Relaxed structures: P63mc ZnS(10-10) [4H polytype] on Pmn21 Cu2HgSiS4(010)

2 cells of ZnS(10-10) on 2 of Cu2HgSiS4(010), with [1-210] along [100]; the film is strained by +0.6% and −0.1% in the plane and −0.1% along its normal. The learned potential PET-MAD placed the film on the substrate, for up to three pairs of terminations. DFT then relaxed up to 6 Å on each side of the interface, with the rest of the substrate held and the rest of the film rigid, and the same atoms of each slab alone.

The interface (32 Cu, 16 Hg, 112 S, 16 Si and 48 Zn atoms), relaxed in r2SCAN+rVV10:
224
Lattice="0 7.58 0 -12.498 0 0 0 0 57.6" pbc="T T F"
S -7.129 1.705 6.596
S -0.88 1.705 6.596
S -7.134 5.898 6.587
S -0.885 5.898 6.587
S -10.461 0.006 7.226
S -4.212 0.006 7.226
Cu -9.2 1.817 7.36
Cu -2.951 1.817 7.36
Cu -9.204 5.772 7.353
Cu -2.955 5.772 7.353
Si -6.332 0.009 7.597
Si -0.083 0.009 7.597
Hg -6.313 3.809 7.773
Hg -0.064 3.809 7.773
S -9.999 3.794 7.989
S -3.75 3.794 7.989
Hg -9.321 0.004 9.684
S -6.771 0.001 9.721
Hg -3.072 0.004 9.684
S -0.522 0.001 9.721
Si -9.4 3.795 10.047
Si -3.151 3.795 10.047
S -7.271 3.791 10.205
S -1.022 3.791 10.205
Cu -12.497 1.874 10.904
Cu -6.248 1.874 10.904
Cu -12.494 5.706 10.901
Cu -6.245 5.706 10.901
S -10.223 2.069 11.014
S -3.973 2.069 11.014
S -10.219 5.523 11.014
S -3.97 5.523 11.014
S -7.096 1.689 13.039
S -0.847 1.689 13.039
S -7.096 5.891 13.039
S -0.847 5.891 13.039
Cu -9.366 1.909 13.136
Cu -3.117 1.909 13.136
Cu -9.366 5.671 13.136
Cu -3.117 5.671 13.136
S -10.392 0 13.867
S -4.143 0 13.867
Si -6.273 0 14.064
Si -0.024 0 14.064
Hg -12.456 3.79 14.248
Hg -6.207 3.79 14.248
S -9.921 3.79 14.317
S -3.671 3.79 14.317
S -6.796 0 16.146
S -0.547 0 16.146
Hg -9.332 0 16.215
Hg -3.083 0 16.215
Si -9.398 3.79 16.399
Si -3.149 3.79 16.399
S -7.268 3.79 16.596
S -1.019 3.79 16.596
Cu -12.49 1.881 17.327
Cu -6.241 1.881 17.327
Cu -12.49 5.699 17.327
Cu -6.241 5.699 17.327
S -10.221 2.101 17.424
S -3.972 2.101 17.424
S -10.221 5.479 17.424
S -3.972 5.479 17.424
S -7.096 1.689 19.459
S -0.847 1.689 19.459
S -7.096 5.891 19.459
S -0.847 5.891 19.459
Cu -9.366 1.909 19.556
Cu -3.117 1.909 19.556
Cu -9.366 5.671 19.556
Cu -3.117 5.671 19.556
S -10.392 0 20.287
S -4.143 0 20.287
Si -6.273 0 20.484
Si -0.024 0 20.484
Hg -12.456 3.79 20.668
S -9.921 3.79 20.737
Hg -6.207 3.79 20.668
S -3.671 3.79 20.737
Hg -9.332 0 22.635
S -6.796 0 22.566
Hg -3.083 0 22.635
S -0.547 0 22.566
Si -9.398 3.79 22.819
Si -3.149 3.79 22.819
S -7.268 3.79 23.016
S -1.019 3.79 23.016
Cu -12.49 1.881 23.747
Cu -6.241 1.881 23.747
Cu -12.49 5.699 23.747
Cu -6.241 5.699 23.747
S -10.221 2.101 23.844
S -3.972 2.101 23.844
S -10.221 5.479 23.844
S -3.972 5.479 23.844
S -7.095 1.721 25.877
S -0.844 1.681 25.874
S -7.095 5.859 25.876
S -0.845 5.901 25.873
Cu -9.368 1.894 25.978
Cu -3.104 1.916 25.974
Cu -9.369 5.683 25.979
Cu -3.105 5.663 25.975
S -4.172 -0.001 26.645
S -10.374 7.579 26.718
Si -12.494 0.001 26.91
Si -6.305 0 26.869
Hg -12.373 3.792 26.98
S -3.727 3.789 27.097
S -9.862 3.789 27.165
Hg -6.296 3.79 27.25
S -6.908 0 28.923
Hg -2.951 0 28.862
S -0.5 0 29.011
Si -3.104 3.789 29.139
Hg -9.559 0.004 29.219
Si -9.515 3.792 29.304
S -1.009 3.79 29.294
Cu -6.143 1.984 29.562
Cu -6.143 5.595 29.562
S -7.36 3.789 29.738
S -3.985 2.065 30.116
S -3.985 5.514 30.116
Cu -0.01 1.934 30.196
Cu -0.011 5.645 30.196
S -10.249 2.11 30.337
S -10.249 5.475 30.335
S -0.895 1.873 32.301
S -0.895 5.709 32.3
Zn -3.14 1.93 32.371
Zn -3.14 5.65 32.371
S -10.279 0.003 33.255
S -4.075 0 33.297
S -10.291 3.793 33.329
Zn -0.063 3.791 33.34
Zn -0.054 0.001 33.383
S -4.075 3.79 33.399
Zn -6.279 3.788 33.835
Zn -6.253 7.578 33.846
Zn -9.793 1.883 34.411
Zn -9.793 5.702 34.412
S -7.3 1.888 34.453
S -7.3 5.688 34.453
Zn -3.263 0 35.566
S -0.969 0.001 35.571
Zn -3.257 3.79 35.625
S -0.967 3.791 35.558
S -4.142 1.885 36.636
S -4.142 5.695 36.636
S -10.377 1.899 36.681
Zn -6.478 1.888 36.683
Zn -0.204 1.901 36.667
S -10.377 5.697 36.681
Zn -6.478 5.678 36.683
Zn -0.203 5.681 36.667
S -7.27 3.783 37.749
S -7.27 7.573 37.749
Zn -9.608 0.011 37.752
Zn -9.608 3.8 37.752
Zn -3.361 1.899 38.847
S -1.023 1.891 38.85
Zn -3.361 5.689 38.847
S -1.023 5.681 38.85
S -10.399 0.01 39.941
S -4.15 0.004 39.942
S -10.399 3.8 39.941
Zn -6.482 3.78 39.938
S -4.15 3.794 39.942
Zn -0.234 3.784 39.944
Zn -6.482 7.57 39.938
Zn -0.234 7.574 39.944
Zn -9.608 1.905 41.035
S -7.27 1.888 41.032
Zn -9.608 5.695 41.035
S -7.27 5.678 41.032
Zn -3.361 0.004 42.131
Zn -3.361 3.794 42.131
S -1.023 3.786 42.133
S -1.023 7.576 42.133
S -10.399 1.905 43.225
Zn -6.482 1.885 43.221
S -4.15 1.899 43.225
Zn -0.234 1.889 43.227
S -10.399 5.695 43.225
Zn -6.482 5.675 43.221
S -4.15 5.689 43.225
Zn -0.234 5.679 43.227
Zn -9.608 0.011 44.319
Zn -9.608 3.8 44.319
S -7.27 3.783 44.316
S -7.27 7.573 44.316
Zn -3.361 1.899 45.414
S -1.023 1.891 45.417
Zn -3.361 5.689 45.414
S -1.023 5.681 45.417
S -10.384 0.002 46.525
S -4.133 0.003 46.493
S -10.384 3.792 46.525
Zn -6.466 3.788 46.512
S -4.133 3.793 46.493
Zn -0.218 3.786 46.457
Zn -6.466 7.578 46.512
Zn -0.218 7.576 46.457
Zn -9.479 1.897 47.528
Zn -9.479 5.687 47.528
S -7.191 1.893 47.658
S -7.191 5.683 47.658
S -1.059 0.001 48.668
S -1.059 3.791 48.668
Zn -3.585 3.788 48.771
Zn -3.585 7.578 48.771
Zn -0.021 1.896 49.234
Zn -0.021 5.686 49.234
S -10.343 1.896 49.809
S -10.343 5.686 49.809
S -4.013 1.893 49.911
S -4.013 5.683 49.911
Zn -6.296 1.89 49.971
Zn -6.296 5.68 49.971
Zn -9.162 0.002 50.352
Zn -9.162 3.792 50.352
S -7.117 3.785 51.031
S -7.117 7.575 51.031

The strained slab of P63mc ZnS(10-10) [4H polytype] alone (48 S and 48 Zn atoms), relaxed in r2SCAN+rVV10:
96
Lattice="0 7.58 0 -12.498 0 0 0 0 32" pbc="T T F"
S -0.871 1.897 6.538
S -0.871 5.687 6.538
Zn -2.914 1.896 7.236
Zn -2.914 5.686 7.236
Zn -0.049 0.002 7.595
Zn -0.049 3.793 7.595
S -10.267 0.004 7.663
S -10.267 3.794 7.663
S -4.092 0.001 7.773
S -4.092 3.791 7.773
Zn -6.273 3.788 8.335
Zn -6.273 7.578 8.335
Zn -9.845 1.899 8.807
Zn -9.845 5.689 8.807
S -7.312 1.893 8.9
S -7.312 5.683 8.9
S -0.952 0.001 9.921
S -0.952 3.791 9.921
Zn -3.231 0 10.063
Zn -3.231 3.79 10.063
S -10.388 1.903 11.092
Zn -6.488 1.887 11.112
S -4.147 1.895 11.06
Zn -0.22 1.896 11.06
S -10.388 5.692 11.092
Zn -6.488 5.677 11.112
S -4.147 5.685 11.06
Zn -0.22 5.686 11.06
Zn -9.616 0.009 12.168
Zn -9.616 3.799 12.168
S -7.277 3.782 12.165
S -7.277 7.572 12.165
Zn -3.368 1.898 13.263
S -1.031 1.89 13.266
Zn -3.368 5.688 13.263
S -1.031 5.68 13.266
S -10.407 0.009 14.357
S -4.158 0.003 14.358
S -10.407 3.799 14.357
Zn -6.489 3.779 14.354
S -4.158 3.793 14.358
Zn -0.241 3.783 14.36
Zn -6.489 7.569 14.354
Zn -0.241 7.573 14.36
S -7.277 1.887 15.448
S -7.277 5.677 15.448
Zn -9.616 1.904 15.451
Zn -9.616 5.694 15.451
Zn -3.368 0.003 16.547
Zn -3.368 3.793 16.547
S -1.031 3.785 16.549
S -1.031 7.575 16.549
S -10.407 1.904 17.641
Zn -6.489 1.884 17.637
S -4.158 1.898 17.641
Zn -0.241 1.887 17.643
S -10.407 5.694 17.641
Zn -6.489 5.674 17.637
S -4.158 5.688 17.641
Zn -0.241 5.678 17.643
Zn -9.616 0.009 18.735
Zn -9.616 3.799 18.735
S -7.277 3.782 18.732
S -7.277 7.572 18.732
Zn -3.368 1.898 19.83
S -1.031 1.89 19.833
Zn -3.368 5.688 19.83
S -1.031 5.68 19.833
S -10.391 0.001 20.941
S -4.14 0.002 20.909
S -10.391 3.791 20.941
Zn -6.473 3.787 20.928
S -4.14 3.792 20.909
Zn -0.226 3.785 20.873
Zn -6.473 7.577 20.928
Zn -0.226 7.575 20.873
Zn -9.486 1.896 21.944
Zn -9.486 5.686 21.944
S -7.199 1.892 22.074
S -7.199 5.682 22.074
S -1.066 0 23.084
S -1.066 3.79 23.084
Zn -3.593 3.787 23.187
Zn -3.593 7.577 23.187
Zn -0.028 1.895 23.65
Zn -0.028 5.684 23.65
S -10.351 1.895 24.226
S -10.351 5.685 24.226
S -4.02 1.892 24.327
S -4.02 5.682 24.327
Zn -6.303 1.889 24.387
Zn -6.303 5.679 24.387
Zn -9.169 0.001 24.768
Zn -9.169 3.791 24.768
S -7.124 3.784 25.447
S -7.124 7.574 25.447
